Relaxed structures from a DFT study of the aqueous cleavage of the Si-O bond of Si(OSiH3)(OH)2-OSiH3 (a cluster model of SiO2) by HF2⁻ with NH4⁺; 3 further explicit waters, its parts already together

They can include metastable forms and fragments. Learned potentials proposed many of the starting structures.

The reactants' complex (2 F, 19 H, 1 N, 7 O and 3 Si atoms, singlet), relaxed in B3LYP-D4 in a continuum of water:
32
pbc="F F F"
O -1.285 -0.55 -0.053
Si -0.651 -0.081 -1.486
O -0.36 1.513 -1.543
O -1.667 -0.404 -2.712
Si -2.023 -1.326 -4.029
O 0.71 -0.949 -1.678
Si 1.508 -2.389 -1.646
F -1.274 2.29 2.449
F -2.845 1.106 1.264
N 2.477 0.579 1.098
O 0.629 2.671 0.67
O -0.106 0.424 3.987
O 0.569 -1.277 1.92
H -1.932 0.041 0.408
H 0.019 1.97 -0.745
H -3.358 -1.94 -3.838
H -2.039 -0.462 -5.232
H -1.001 -2.389 -4.186
H 2.687 -2.255 -0.76
H 1.952 -2.722 -3.02
H 0.614 -3.456 -1.136
H -2.124 1.675 1.829
H 2.966 0.324 0.234
H 1.899 1.435 0.937
H 3.169 0.759 1.832
H 1.83 -0.199 1.394
H 0.868 3.608 0.607
H -0.071 2.607 1.371
H -0.764 0.114 4.627
H -0.559 1.136 3.477
H 0.286 -0.757 2.711
H -0.124 -1.095 1.249

The products' complex (2 F, 19 H, 1 N, 7 O and 3 Si atoms, singlet), relaxed in B3LYP-D4 in a continuum of water:
32
pbc="F F F"
O -1.219 1.2 -0.98
Si 0.268 1.788 -1.258
O 1.108 2.152 0.065
O 1.134 0.83 -2.229
Si 1.242 -0.03 -3.634
O 1.003 -1.564 0.373
Si 2.591 -1.549 -0.072
F 0.036 3.173 -2.054
F 0.216 -0.988 2.683
N -2.323 -1.009 1.855
O -2.393 1.858 1.52
O -1.361 -1.43 -0.868
O 0.226 1.569 2.481
H -1.337 0.203 -0.978
H -1.535 1.902 1.996
H 0.626 0.746 -4.737
H 0.536 -1.322 -3.479
H 2.675 -0.263 -3.918
H 3.216 -0.222 0.148
H 2.641 -1.895 -1.511
H 3.365 -2.56 0.697
H 0.782 1.927 0.985
H -1.361 -1.093 2.28
H -2.284 -1.375 0.891
H -3.019 -1.521 2.404
H -2.562 0.004 1.811
H -2.116 1.739 0.587
H 0.73 -1.338 1.327
H -1.414 -1.898 -1.715
H -0.447 -1.596 -0.514
H 0.707 1.985 3.212
H 0.269 0.578 2.634

An intermediate (2 F, 19 H, 1 N, 7 O and 3 Si atoms, singlet), relaxed in B3LYP-D4 in a continuum of water:
32
pbc="F F F"
O 1.419 0.954 0.313
Si -0.057 1.398 -0.38
O -0.328 2.959 -0.915
O 0.494 0.904 -1.954
Si 1.454 1.642 -3.058
O -1.264 0.256 -0.4
Si -2.387 -0.341 0.635
F -0.604 1.919 1.254
F 0.133 -3.049 -0.421
N -0.591 -1.557 -2.626
O 1.643 -1.715 0.819
O 0.131 0.999 3.69
O 0.845 -1.616 3.365
H 1.514 1.225 1.238
H -0.637 3.562 -0.224
H 2.579 2.367 -2.414
H 0.693 2.605 -3.895
H 2.007 0.59 -3.949
H -3.087 -1.441 -0.073
H -1.768 -0.885 1.867
H -3.387 0.691 1.01
H 0.811 -2.43 0.146
H 0.048 -2.156 3.477
H -0.211 -0.604 -2.403
H -0.181 -1.914 -3.494
H -0.361 -2.195 -1.835
H 1.351 -1.702 1.777
H 1.6 -0.767 0.53
H -0.197 1.348 2.832
H -0.597 1.136 4.315
H -1.609 -1.5 -2.734
H 0.543 -0.682 3.509

An intermediate (2 F, 19 H, 1 N, 7 O and 3 Si atoms, singlet), relaxed in B3LYP-D4 in a continuum of water:
32
pbc="F F F"
O -1.311 0.315 -1.059
Si 0.23 0.913 -0.977
O 0.755 1.645 0.398
O 1.31 0.502 -2.163
Si 1.851 1.126 -3.588
O 0.81 -0.843 -0.218
Si 1.949 -1.853 -0.929
F -0.212 2.366 -1.693
F -0.221 -1.462 1.929
N -1.683 0.698 2.716
O -3.109 1.68 0.492
O -2.125 -2.024 0.123
O 1.745 0.277 2.606
H -1.51 -0.588 -0.712
H -2.536 1.227 -0.173
H 2.505 2.44 -3.376
H 0.735 1.282 -4.553
H 2.84 0.165 -4.13
H 1.491 -2.322 -2.252
H 2.045 -3.011 -0.005
H 3.266 -1.192 -1.017
H 1.16 1.11 1.118
H -2.285 0.465 3.513
H -1.022 1.427 3.003
H -2.27 1.057 1.924
H -1.148 -0.153 2.416
H -3.992 1.301 0.368
H 0.392 -1.13 0.681
H -1.491 -1.975 0.875
H -1.912 -2.853 -0.333
H 1.121 -0.478 2.525
H 2.625 -0.111 2.491
